Relaxed structures from a DFT study of these cases:
- a 2-atom W cluster on bare RuO2(110)
- a single W adatom on bare RuO2(110)
- a 3-atom W cluster on bare RuO2(110)

They can include metastable forms and reference structures, such as a clean host or a free molecule. Learned potentials proposed many of the starting structures, and made any amorphous part.

A slab (O72Ru36W, net moment 2.7 μB), relaxed in PBEsol with the first 36 atoms held:
109
Lattice="11.253 0 0 -4.1649 10.4539 0 0 0 27.3" pbc="T T F"
O 0 0 2
O 8.684 1.742 2
O 6.114 3.484 2
O 3.544 5.227 2
O 0.975 6.969 2
O -1.595 8.711 2
O 2.367 0.725 3.229
Ru 4.342 0.871 3.229
Ru 9.968 0.871 3.229
O 6.316 1.017 3.229
O -0.202 2.467 3.229
Ru 1.772 2.613 3.229
Ru 7.399 2.613 3.229
O 3.747 2.759 3.229
O 8.481 4.21 3.229
Ru -0.797 4.356 3.229
Ru 4.829 4.356 3.229
O 1.177 4.502 3.229
O 5.912 5.952 3.229
Ru 2.259 6.098 3.229
Ru 7.886 6.098 3.229
O -1.393 6.244 3.229
O 3.342 7.694 3.229
Ru -0.31 7.84 3.229
Ru 5.316 7.84 3.229
O 7.291 7.986 3.229
O 0.772 9.437 3.229
Ru -2.88 9.582 3.229
Ru 2.747 9.582 3.229
O 4.721 9.728 3.229
O 0 0 4.457
O 8.684 1.742 4.457
O 6.114 3.484 4.457
O 3.544 5.227 4.457
O 0.975 6.969 4.457
O -1.595 8.711 4.457
O 4.307 0.84 5.095
O 1.77 2.603 5.114
O -0.8 4.348 5.113
O 7.88 6.093 5.113
O 5.308 7.834 5.114
O 2.732 9.539 5.095
Ru 1.368 10.315 6.238
O 6.686 1.562 6.279
Ru 3.068 1.756 6.328
Ru 8.713 1.755 6.346
Ru 0.489 3.482 6.325
Ru 6.115 3.516 6.346
Ru 9.166 5.22 6.326
Ru 6.598 6.97 6.325
Ru 4.041 8.727 6.328
Ru 0.002 0.007 6.414
O 1.98 0.137 6.404
O -0.602 1.888 6.397
O 4.155 3.358 6.374
O 8.08 3.618 6.361
O 1.583 5.077 6.381
Ru 3.55 5.231 6.414
O 5.521 5.366 6.397
O -1.005 6.815 6.374
Ru 0.968 6.939 6.401
O 2.939 7.117 6.404
O 7.675 8.576 6.381
Ru -1.62 8.694 6.401
O 0.325 8.777 6.374
O 5.126 10.33 6.373
O 1.784 2.614 7.538
O -0.806 4.343 7.543
O 7.878 6.086 7.543
O 5.313 7.852 7.538
O 4.41 0.915 7.603
O 2.763 9.662 7.603
Ru 6.483 1.263 8.2
O 0.965 6.961 8.326
O -1.599 8.7 8.326
O 8.478 1.732 8.443
O 6.181 3.29 8.443
O 3.548 5.209 8.364
O 7.071 10.45 8.364
Ru 1.775 2.617 9.406
Ru -0.758 4.37 9.411
Ru 7.886 6.14 9.411
Ru 5.319 7.844 9.406
O -0.206 2.484 9.545
O 1.171 4.48 9.537
O 5.929 5.954 9.546
O -1.406 6.224 9.548
O 7.273 7.973 9.537
O 2.403 0.747 9.568
Ru 4.317 0.855 9.568
O 3.722 2.745 9.649
Ru 2.242 6.112 9.617
O 3.349 7.735 9.568
Ru -0.307 7.845 9.63
O 0.78 9.449 9.63
Ru -2.861 9.572 9.617
Ru 2.741 9.553 9.568
O 4.717 9.7 9.649
Ru 9.994 0.843 9.661
O 8.508 4.249 9.702
Ru 4.794 4.369 9.661
W 7.473 2.722 10.095
O 6.285 0.971 10.241
O 3.526 5.262 10.71
O 0.958 6.959 10.726
O -1.598 8.692 10.726
O -4.125 10.45 10.71
O 8.74 1.854 11.02
O 6.197 3.578 11.019

A slab (O72Ru36W, net moment 5.3 μB), relaxed in PBEsol with the first 36 atoms held:
109
Lattice="11.253 0 0 -4.1649 10.4539 0 0 0 27.3" pbc="T T F"
O 0 0 2
O 8.684 1.742 2
O 6.114 3.484 2
O 3.544 5.227 2
O 0.975 6.969 2
O -1.595 8.711 2
O 2.367 0.725 3.229
Ru 4.342 0.871 3.229
Ru 9.968 0.871 3.229
O 6.316 1.017 3.229
O -0.202 2.467 3.229
Ru 1.772 2.613 3.229
Ru 7.399 2.613 3.229
O 3.747 2.759 3.229
O 8.481 4.21 3.229
Ru -0.797 4.356 3.229
Ru 4.829 4.356 3.229
O 1.177 4.502 3.229
O 5.912 5.952 3.229
Ru 2.259 6.098 3.229
Ru 7.886 6.098 3.229
O -1.393 6.244 3.229
O 3.342 7.694 3.229
Ru -0.31 7.84 3.229
Ru 5.316 7.84 3.229
O 7.291 7.986 3.229
O 0.772 9.437 3.229
Ru -2.88 9.582 3.229
Ru 2.747 9.582 3.229
O 4.721 9.728 3.229
O 0 0 4.457
O 8.684 1.742 4.457
O 6.114 3.484 4.457
O 3.544 5.227 4.457
O 0.975 6.969 4.457
O -1.595 8.711 4.457
O 4.307 0.842 5.093
O 1.77 2.603 5.113
O -0.801 4.347 5.112
O 7.88 6.092 5.112
O 5.307 7.834 5.113
O 2.733 9.539 5.093
Ru 1.367 10.314 6.237
O 6.685 1.56 6.275
Ru 3.068 1.756 6.325
Ru 8.711 1.756 6.349
Ru 0.488 3.48 6.324
Ru 6.117 3.514 6.349
Ru 9.166 5.22 6.323
Ru 6.597 6.968 6.324
Ru 4.041 8.727 6.325
Ru 0.001 0.007 6.417
O 1.98 0.135 6.403
O -0.603 1.887 6.397
O 4.156 3.358 6.373
O 8.08 3.618 6.362
O 1.584 5.077 6.382
Ru 3.551 5.23 6.418
O 5.52 5.364 6.396
O -1.006 6.814 6.374
Ru 0.968 6.94 6.402
O 2.938 7.116 6.404
O 7.675 8.577 6.382
Ru -1.619 8.694 6.402
O 0.325 8.776 6.372
O 5.126 10.331 6.373
O 1.785 2.614 7.535
O -0.805 4.343 7.54
O 7.877 6.086 7.54
O 5.313 7.852 7.535
O 4.41 0.915 7.601
O 2.762 9.662 7.601
Ru 6.487 1.268 8.199
O 0.964 6.963 8.327
O -1.597 8.699 8.327
O 8.483 1.733 8.441
O 6.18 3.295 8.441
O 3.545 5.21 8.365
O 7.073 10.448 8.366
Ru 1.776 2.616 9.404
Ru -0.759 4.372 9.408
Ru 7.887 6.139 9.408
Ru 5.317 7.845 9.404
O -0.205 2.485 9.542
O 1.17 4.479 9.532
O 5.929 5.956 9.541
O 7.273 7.971 9.531
O 2.403 0.746 9.56
Ru 4.317 0.854 9.564
O 3.722 2.747 9.644
Ru 2.242 6.107 9.618
O -1.405 6.226 9.551
O 3.348 7.735 9.56
Ru -0.308 7.843 9.632
O 0.78 9.447 9.63
Ru -2.865 9.57 9.618
Ru 2.74 9.553 9.564
O 4.719 9.701 9.644
Ru 9.993 0.844 9.657
O 8.509 4.25 9.698
Ru 4.795 4.369 9.657
W 7.473 2.723 10.094
O 6.285 0.97 10.237
O 3.527 5.263 10.708
O 0.96 6.959 10.724
O -1.599 8.694 10.724
O -4.124 10.451 10.708
O 8.739 1.857 11.02
O 6.201 3.578 11.02

A slab (O72Ru36W, net moment 6.7 μB), relaxed in r2SCAN+rVV10 with the first 36 atoms held:
109
Lattice="11.253 0 0 -4.1649 10.4539 0 0 0 27.3" pbc="T T F"
O 0 0 2
O 8.684 1.742 2
O 6.114 3.484 2
O 3.544 5.227 2
O 0.975 6.969 2
O -1.595 8.711 2
O 2.367 0.725 3.229
Ru 4.342 0.871 3.229
Ru 9.968 0.871 3.229
O 6.316 1.017 3.229
O -0.202 2.467 3.229
Ru 1.772 2.613 3.229
Ru 7.399 2.613 3.229
O 3.747 2.759 3.229
O 8.481 4.21 3.229
Ru -0.797 4.356 3.229
Ru 4.829 4.356 3.229
O 1.177 4.502 3.229
O 5.912 5.952 3.229
Ru 2.259 6.098 3.229
Ru 7.886 6.098 3.229
O -1.393 6.244 3.229
O 3.342 7.694 3.229
Ru -0.31 7.84 3.229
Ru 5.316 7.84 3.229
O 7.291 7.986 3.229
O 0.772 9.437 3.229
Ru -2.88 9.582 3.229
Ru 2.747 9.582 3.229
O 4.721 9.728 3.229
O 0 0 4.457
O 8.684 1.742 4.457
O 6.114 3.484 4.457
O 3.544 5.227 4.457
O 0.975 6.969 4.457
O -1.595 8.711 4.457
O 4.307 0.834 5.091
O 1.775 2.587 5.115
O -0.802 4.34 5.107
O 7.873 6.088 5.107
O 5.291 7.833 5.115
O 2.726 9.536 5.091
Ru 1.361 10.305 6.243
O 6.685 1.561 6.274
Ru 3.069 1.741 6.349
Ru 0.489 3.47 6.339
Ru 9.161 5.212 6.333
Ru 6.587 6.966 6.339
Ru 4.026 8.723 6.349
O 1.986 0.133 6.424
Ru 8.714 1.749 6.357
O -0.598 1.884 6.419
O 4.145 3.342 6.379
Ru 6.11 3.516 6.357
O 8.084 3.623 6.373
O 1.568 5.062 6.382
Ru 3.538 5.223 6.435
O 5.516 5.368 6.419
O -1.018 6.795 6.366
Ru 0.959 6.93 6.418
O 2.933 7.121 6.424
O 7.667 8.557 6.382
Ru -1.625 8.682 6.418
O 0.324 8.776 6.384
O 5.115 10.314 6.379
Ru 7.087 10.446 6.435
O 1.782 2.602 7.579
O -0.811 4.333 7.573
O 7.87 6.077 7.573
O 5.303 7.845 7.579
O 4.433 0.913 7.677
O 2.752 9.682 7.677
Ru 6.474 1.25 8.202
O 0.929 6.934 8.345
O -1.61 8.656 8.345
O 8.463 1.706 8.441
O 6.162 3.266 8.441
O 3.507 5.177 8.384
O 7.056 10.401 8.384
Ru 1.749 2.573 9.435
Ru -0.79 4.327 9.429
Ru 7.856 6.094 9.429
Ru 5.288 7.803 9.435
O 2.365 0.689 9.628
Ru 4.281 0.805 9.623
O -0.234 2.429 9.572
O 1.134 4.438 9.624
O 5.889 5.908 9.572
O -1.432 6.185 9.631
O 3.31 7.679 9.628
O 7.247 7.923 9.624
Ru 2.708 9.501 9.623
Ru 9.973 0.794 9.667
O 3.696 2.718 9.722
O 8.471 4.195 9.691
Ru 4.756 4.332 9.667
Ru 2.202 6.08 9.679
Ru -0.34 7.796 9.685
O 0.751 9.404 9.678
Ru -2.875 9.522 9.679
O 4.702 9.665 9.723
W 7.441 2.676 10.112
O 6.275 0.956 10.258
O 3.487 5.252 10.771
O 0.927 6.942 10.821
O -1.603 8.657 10.821
O -4.12 10.41 10.771
O 8.708 1.84 11.048
O 6.196 3.543 11.047

A slab (O72Ru36W, net moment 6.8 μB), relaxed in RPBE with the first 36 atoms held:
109
Lattice="11.253 0 0 -4.1649 10.4539 0 0 0 27.3" pbc="T T F"
O 0 0 2
O 8.684 1.742 2
O 6.114 3.484 2
O 3.544 5.227 2
O 0.975 6.969 2
O -1.595 8.711 2
O 2.367 0.725 3.229
Ru 4.342 0.871 3.229
Ru 9.968 0.871 3.229
O 6.316 1.017 3.229
O -0.202 2.467 3.229
Ru 1.772 2.613 3.229
Ru 7.399 2.613 3.229
O 3.747 2.759 3.229
O 8.481 4.21 3.229
Ru -0.797 4.356 3.229
Ru 4.829 4.356 3.229
O 1.177 4.502 3.229
O 5.912 5.952 3.229
Ru 2.259 6.098 3.229
Ru 7.886 6.098 3.229
O -1.393 6.244 3.229
O 3.342 7.694 3.229
Ru -0.31 7.84 3.229
Ru 5.316 7.84 3.229
O 7.291 7.986 3.229
O 0.772 9.437 3.229
Ru -2.88 9.582 3.229
Ru 2.747 9.582 3.229
O 4.721 9.728 3.229
O 0 0 4.457
O 8.684 1.742 4.457
O 6.114 3.484 4.457
O 3.544 5.227 4.457
O 0.975 6.969 4.457
O -1.595 8.711 4.457
O 4.316 0.849 5.131
O 2.736 9.55 5.131
O 1.773 2.603 5.154
O -0.798 4.35 5.151
O 7.881 6.095 5.152
O 5.307 7.837 5.154
Ru 1.373 10.322 6.307
O 6.686 1.562 6.392
Ru 3.071 1.757 6.407
Ru 8.715 1.757 6.406
O 4.156 3.356 6.442
Ru 0.491 3.481 6.403
Ru 6.116 3.519 6.406
O 8.082 3.621 6.424
Ru 9.167 5.221 6.401
O -1.006 6.814 6.446
Ru 6.596 6.971 6.403
Ru 4.04 8.73 6.407
O 0.33 8.784 6.437
O 5.124 10.329 6.443
Ru 0.002 0.009 6.502
O 1.985 0.141 6.481
O -0.596 1.89 6.462
O 1.582 5.075 6.46
Ru 3.552 5.232 6.502
O 5.521 5.372 6.462
Ru 0.97 6.943 6.483
O 2.941 7.123 6.481
O 7.674 8.574 6.46
Ru -1.618 8.697 6.483
O 1.788 2.611 7.663
O -0.809 4.338 7.665
O 7.874 6.081 7.665
O 5.308 7.854 7.663
O 4.419 0.916 7.752
O 2.76 9.671 7.752
Ru 6.489 1.272 8.342
O 3.544 5.204 8.5
O 0.962 6.964 8.453
O -1.595 8.698 8.453
O 7.067 10.445 8.5
O 8.484 1.738 8.594
O 6.184 3.297 8.594
Ru 1.769 2.608 9.563
Ru -0.772 4.359 9.561
Ru 7.88 6.123 9.562
Ru 5.313 7.835 9.563
Ru 4.312 0.85 9.747
O -0.221 2.471 9.715
O 1.16 4.473 9.712
O 5.922 5.936 9.715
O -1.412 6.216 9.722
O 7.27 7.96 9.712
Ru 2.738 9.547 9.747
O 2.395 0.737 9.756
Ru 9.991 0.834 9.845
O 3.719 2.745 9.848
Ru 4.787 4.363 9.845
Ru 2.233 6.099 9.808
O 3.343 7.725 9.756
Ru -0.314 7.834 9.813
O 0.774 9.44 9.826
Ru -2.869 9.559 9.808
O 4.718 9.698 9.848
O 8.493 4.227 9.905
W 7.457 2.7 10.344
O 6.286 0.972 10.451
O 3.515 5.269 10.941
O 0.95 6.951 10.946
O -1.602 8.682 10.946
O -4.114 10.442 10.941
O 8.724 1.87 11.309
O 6.217 3.569 11.309

A slab (O72Ru36W2, net moment 2.6 μB), relaxed in PBEsol with the first 36 atoms held:
110
Lattice="11.253 0 0 -4.1649 10.4539 0 0 0 27.3" pbc="T T F"
O 0 0 2
O 8.684 1.742 2
O 6.114 3.484 2
O 3.544 5.227 2
O 0.975 6.969 2
O -1.595 8.711 2
O 2.367 0.725 3.229
Ru 4.342 0.871 3.229
Ru 9.968 0.871 3.229
O 6.316 1.017 3.229
O -0.202 2.467 3.229
Ru 1.772 2.613 3.229
Ru 7.399 2.613 3.229
O 3.747 2.759 3.229
O 8.481 4.21 3.229
Ru -0.797 4.356 3.229
Ru 4.829 4.356 3.229
O 1.177 4.502 3.229
O 5.912 5.952 3.229
Ru 2.259 6.098 3.229
Ru 7.886 6.098 3.229
O -1.393 6.244 3.229
O 3.342 7.694 3.229
Ru -0.31 7.84 3.229
Ru 5.316 7.84 3.229
O 7.291 7.986 3.229
O 0.772 9.437 3.229
Ru -2.88 9.582 3.229
Ru 2.747 9.582 3.229
O 4.721 9.728 3.229
O 0 0 4.457
O 8.684 1.742 4.457
O 6.114 3.484 4.457
O 3.544 5.227 4.457
O 0.975 6.969 4.457
O -1.595 8.711 4.457
O 4.346 0.896 5.107
O 1.778 2.634 5.109
O -0.793 4.373 5.114
O 7.897 6.115 5.116
O 5.331 7.848 5.112
O 2.767 9.601 5.111
Ru 5.634 0.025 6.312
O 1.976 0.16 6.344
Ru 8.696 1.743 6.338
Ru 3.061 1.758 6.322
O -0.587 1.891 6.343
Ru 0.495 3.503 6.325
Ru -2.075 5.244 6.329
O 5.518 5.386 6.341
Ru 6.607 6.984 6.329
Ru 4.047 8.71 6.322
O 0.38 8.872 6.347
Ru 0.009 0.018 6.393
O 6.718 1.629 6.373
O 4.145 3.363 6.397
Ru 6.112 3.512 6.386
O 8.089 3.636 6.364
O 1.586 5.107 6.407
Ru 3.556 5.245 6.409
O -0.99 6.853 6.39
Ru 0.977 6.992 6.388
O 2.948 7.118 6.359
O 7.695 8.59 6.392
Ru -1.592 8.741 6.401
O 5.133 10.316 6.361
O 4.316 0.837 7.529
O 1.753 2.606 7.549
O 2.732 9.559 7.495
O -0.799 4.36 7.552
O 7.881 6.112 7.553
O 5.327 7.798 7.58
O 0.117 0.033 8.335
O 8.781 1.723 8.268
O 6.074 3.648 8.349
O 0.989 7.052 8.302
O -1.547 8.789 8.31
O 3.601 5.318 8.359
O 6.296 1.095 9.134
Ru 7.575 2.776 9.258
O 4.766 9.79 9.269
Ru 1.768 2.72 9.415
Ru -0.741 4.473 9.422
Ru 7.901 6.192 9.431
Ru 2.729 9.616 9.436
Ru 4.286 0.957 9.485
Ru 10.06 1.009 9.549
O 3.687 2.832 9.51
O 1.191 4.586 9.495
O -1.391 6.309 9.51
Ru 5.339 7.872 9.475
O 8.559 4.333 9.618
Ru 2.254 6.199 9.615
O 3.375 7.76 9.571
Ru -0.246 7.886 9.629
O 7.294 8.034 9.558
Ru -2.855 9.627 9.59
O 2.375 0.83 9.743
O -0.181 2.58 9.742
Ru 4.783 4.429 9.676
O 5.957 6.01 9.704
O 0.82 9.513 9.667
O -1.586 8.744 10.64
O 3.488 5.29 10.711
O 0.972 7.001 10.8
W 6.271 1.725 10.95
W 4.435 10.241 11.158
O 5.642 3.35 11.331
O 5.11 8.664 11.598
O 7.408 0.828 12.227

A slab (O72Ru36W2, net moment 3.9 μB), relaxed in PBEsol with the first 36 atoms held:
110
Lattice="11.253 0 0 -4.1649 10.4539 0 0 0 27.3" pbc="T T F"
O 0 0 2
O 8.684 1.742 2
O 6.114 3.484 2
O 3.544 5.227 2
O 0.975 6.969 2
O -1.595 8.711 2
O 2.367 0.725 3.229
Ru 4.342 0.871 3.229
Ru 9.968 0.871 3.229
O 6.316 1.017 3.229
O -0.202 2.467 3.229
Ru 1.772 2.613 3.229
Ru 7.399 2.613 3.229
O 3.747 2.759 3.229
O 8.481 4.21 3.229
Ru -0.797 4.356 3.229
Ru 4.829 4.356 3.229
O 1.177 4.502 3.229
O 5.912 5.952 3.229
Ru 2.259 6.098 3.229
Ru 7.886 6.098 3.229
O -1.393 6.244 3.229
O 3.342 7.694 3.229
Ru -0.31 7.84 3.229
Ru 5.316 7.84 3.229
O 7.291 7.986 3.229
O 0.772 9.437 3.229
Ru -2.88 9.582 3.229
Ru 2.747 9.582 3.229
O 4.721 9.728 3.229
O 0 0 4.457
O 8.684 1.742 4.457
O 6.114 3.484 4.457
O 3.544 5.227 4.457
O 0.975 6.969 4.457
O -1.595 8.711 4.457
O 4.329 0.874 5.11
O 1.765 2.62 5.112
O -0.792 4.357 5.117
O 7.893 6.094 5.112
O 5.33 7.824 5.099
O 2.742 9.578 5.097
Ru 3.051 1.744 6.329
Ru 0.486 3.486 6.335
Ru -2.081 5.223 6.336
Ru 6.608 6.961 6.315
Ru 4.04 8.704 6.294
Ru 1.457 10.452 6.297
O 1.967 0.14 6.379
O 6.714 1.608 6.356
Ru 8.687 1.739 6.371
O -0.6 1.883 6.364
O 4.136 3.346 6.371
Ru 6.102 3.489 6.369
O 8.079 3.62 6.373
O 1.575 5.087 6.394
Ru 3.541 5.226 6.413
O 5.507 5.368 6.363
O -0.996 6.834 6.388
Ru 0.97 6.969 6.415
O 2.943 7.109 6.387
O 7.682 8.573 6.367
Ru -1.606 8.713 6.38
O 0.366 8.846 6.379
O 5.119 10.311 6.356
Ru 7.087 10.453 6.405
O 4.353 0.877 7.523
O 5.328 7.834 7.524
O 2.782 9.599 7.47
O 1.756 2.603 7.565
O -0.805 4.363 7.565
O 7.892 6.09 7.557
O 11.232 0.027 8.338
O 8.733 1.736 8.3
O 6.079 3.542 8.295
O -1.693 8.714 8.317
O 3.555 5.184 8.382
O 0.995 6.921 8.36
O 0.751 9.42 9.236
O 6.329 1.047 9.304
Ru 7.451 2.728 9.319
Ru 1.709 2.612 9.444
Ru -0.795 4.359 9.447
Ru 7.864 6.101 9.435
Ru -0.441 7.829 9.438
Ru 5.343 7.775 9.395
Ru 2.786 9.522 9.424
Ru 4.267 0.867 9.486
O 3.4 7.664 9.527
O 2.345 0.74 9.642
Ru 9.914 0.825 9.626
O 3.657 2.703 9.619
O 8.514 4.266 9.557
O 1.15 4.503 9.634
Ru 2.298 6.073 9.622
O -1.438 6.227 9.6
O 7.283 7.958 9.64
Ru -2.924 9.599 9.619
O 4.713 9.633 9.583
O -0.258 2.479 9.651
Ru 4.785 4.28 9.659
O 5.921 5.902 9.655
O 3.54 5.189 10.749
O 7.046 10.413 10.717
O 1.224 7.32 11.042
O 8.326 1.333 11.067
W 1.113 9.157 11.129
W 6.484 1.267 11.223
O 5.781 2.944 11.21
O 1.609 10.415 12.489

A slab (O72Ru36W2, net moment 8.4 μB), relaxed in r2SCAN+rVV10 with the first 36 atoms held:
110
Lattice="11.253 0 0 -4.1649 10.4539 0 0 0 27.3" pbc="T T F"
O 0 0 2
O 8.684 1.742 2
O 6.114 3.484 2
O 3.544 5.227 2
O 0.975 6.969 2
O -1.595 8.711 2
O 2.367 0.725 3.229
Ru 4.342 0.871 3.229
Ru 9.968 0.871 3.229
O 6.316 1.017 3.229
O -0.202 2.467 3.229
Ru 1.772 2.613 3.229
Ru 7.399 2.613 3.229
O 3.747 2.759 3.229
O 8.481 4.21 3.229
Ru -0.797 4.356 3.229
Ru 4.829 4.356 3.229
O 1.177 4.502 3.229
O 5.912 5.952 3.229
Ru 2.259 6.098 3.229
Ru 7.886 6.098 3.229
O -1.393 6.244 3.229
O 3.342 7.694 3.229
Ru -0.31 7.84 3.229
Ru 5.316 7.84 3.229
O 7.291 7.986 3.229
O 0.772 9.437 3.229
Ru -2.88 9.582 3.229
Ru 2.747 9.582 3.229
O 4.721 9.728 3.229
O 0 0 4.457
O 8.684 1.742 4.457
O 6.114 3.484 4.457
O 3.544 5.227 4.457
O 0.975 6.969 4.457
O -1.595 8.711 4.457
O 4.328 0.874 5.106
O 1.772 2.615 5.107
O -0.79 4.356 5.107
O 7.89 6.093 5.102
O 5.324 7.825 5.094
O 2.744 9.575 5.093
Ru 3.055 1.741 6.349
Ru 0.489 3.481 6.343
Ru -2.081 5.223 6.339
Ru 6.604 6.961 6.325
Ru 4.035 8.706 6.312
Ru 1.461 10.451 6.316
Ru 11.247 0.001 6.428
O 1.968 0.147 6.402
O 6.711 1.601 6.365
Ru 8.685 1.741 6.389
O -0.594 1.891 6.371
O 4.129 3.341 6.388
Ru 6.103 3.489 6.379
O 8.085 3.627 6.382
O 1.569 5.074 6.407
Ru 3.538 5.226 6.429
O 5.507 5.379 6.376
O -1.005 6.825 6.388
Ru 0.964 6.971 6.438
O 2.948 7.115 6.405
O 7.672 8.566 6.377
Ru -1.607 8.711 6.394
O 0.37 8.855 6.385
O 5.111 10.305 6.361
O 2.782 9.599 7.5
O 4.371 0.881 7.561
O 1.752 2.596 7.607
O -0.803 4.359 7.598
O 7.882 6.082 7.59
O 5.33 7.836 7.563
O 8.74 1.732 8.324
O 6.107 3.536 8.296
O -1.695 8.686 8.324
O 11.201 0.025 8.359
O 3.539 5.189 8.419
O 0.965 6.927 8.368
O 6.337 1.031 9.314
Ru 7.433 2.734 9.348
O 0.733 9.414 9.262
Ru 7.853 6.08 9.445
Ru 5.348 7.76 9.426
Ru 4.263 0.876 9.512
Ru 1.7 2.609 9.478
Ru -0.782 4.34 9.457
Ru -0.454 7.817 9.516
Ru 2.778 9.503 9.46
Ru 9.932 0.799 9.643
O 3.65 2.723 9.64
O 3.402 7.647 9.562
O 4.717 9.617 9.631
O 2.354 0.737 9.696
O 8.526 4.232 9.703
Ru 4.762 4.292 9.711
O 1.154 4.5 9.742
O 5.91 5.879 9.73
Ru 2.287 6.076 9.669
O -1.451 6.217 9.696
O 7.295 7.928 9.745
Ru -2.871 9.549 9.675
O -0.27 2.455 9.763
O 3.523 5.199 10.838
O 7.089 10.388 10.774
O 8.271 1.388 11.064
O 1.219 7.305 11.129
W 1.123 9.136 11.142
W 6.429 1.308 11.226
O 5.729 2.96 11.313
O 1.571 10.444 12.48

A slab (O72Ru36W2, net moment 4.7 μB), relaxed in RPBE with the first 36 atoms held:
110
Lattice="11.253 0 0 -4.1649 10.4539 0 0 0 27.3" pbc="T T F"
O 0 0 2
O 8.684 1.742 2
O 6.114 3.484 2
O 3.544 5.227 2
O 0.975 6.969 2
O -1.595 8.711 2
O 2.367 0.725 3.229
Ru 4.342 0.871 3.229
Ru 9.968 0.871 3.229
O 6.316 1.017 3.229
O -0.202 2.467 3.229
Ru 1.772 2.613 3.229
Ru 7.399 2.613 3.229
O 3.747 2.759 3.229
O 8.481 4.21 3.229
Ru -0.797 4.356 3.229
Ru 4.829 4.356 3.229
O 1.177 4.502 3.229
O 5.912 5.952 3.229
Ru 2.259 6.098 3.229
Ru 7.886 6.098 3.229
O -1.393 6.244 3.229
O 3.342 7.694 3.229
Ru -0.31 7.84 3.229
Ru 5.316 7.84 3.229
O 7.291 7.986 3.229
O 0.772 9.437 3.229
Ru -2.88 9.582 3.229
Ru 2.747 9.582 3.229
O 4.721 9.728 3.229
O 0 0 4.457
O 8.684 1.742 4.457
O 6.114 3.484 4.457
O 3.544 5.227 4.457
O 0.975 6.969 4.457
O -1.595 8.711 4.457
O 5.329 7.821 5.139
O 2.739 9.575 5.138
O 4.324 0.875 5.155
O 1.766 2.61 5.153
O -0.794 4.354 5.155
O 7.893 6.088 5.151
O 6.711 1.603 6.415
Ru 3.047 1.744 6.425
Ru 8.687 1.73 6.419
O -0.6 1.882 6.425
O 4.125 3.345 6.438
Ru 0.486 3.48 6.406
Ru 6.097 3.487 6.428
O 8.077 3.616 6.446
O 1.57 5.077 6.445
Ru 9.171 5.218 6.427
O 5.506 5.37 6.437
Ru 6.611 6.957 6.394
O 2.947 7.109 6.447
O 7.682 8.566 6.433
Ru -1.605 8.714 6.446
Ru 4.033 8.702 6.38
O 0.371 8.846 6.448
O 5.115 10.3 6.405
Ru 1.459 10.45 6.388
O 1.962 0.144 6.454
Ru 3.536 5.225 6.476
O -0.998 6.83 6.459
Ru 0.975 6.964 6.457
Ru 7.082 10.449 6.469
O 5.34 7.835 7.646
O 2.781 9.605 7.603
O 4.356 0.874 7.657
O 1.733 2.609 7.697
O -0.794 4.351 7.681
O 7.895 6.074 7.692
O 8.725 1.679 8.413
O 6.026 3.51 8.413
O 11.191 0.011 8.466
O 3.505 5.201 8.511
O 1.013 6.925 8.468
O -1.705 8.769 8.453
Ru 7.447 2.699 9.397
Ru 5.365 7.749 9.547
Ru -0.423 7.751 9.497
O 0.695 9.436 9.468
Ru 4.18 0.921 9.612
O 6.294 1.05 9.56
Ru 1.574 2.694 9.633
Ru -0.71 4.266 9.611
Ru 7.889 6.043 9.606
Ru 2.753 9.499 9.606
O 8.547 4.197 9.696
O 3.425 7.66 9.669
Ru 9.869 0.763 9.833
O 3.574 2.751 9.806
Ru 4.736 4.304 9.829
O 5.936 5.863 9.808
O -1.405 6.162 9.771
O 7.318 7.921 9.837
Ru -2.969 9.613 9.797
O 4.692 9.593 9.765
O 2.274 0.794 9.853
Ru 2.32 6.131 9.882
O -0.351 2.392 10.015
O 1.166 4.595 10.009
O 3.588 5.247 11.012
O 7.001 10.355 10.979
W 1.108 8.954 11.339
W 6.431 1.213 11.504
O 8.232 1.188 11.595
O 5.74 2.863 11.657
O 1.596 7.278 11.71
O 1.389 10.324 12.669
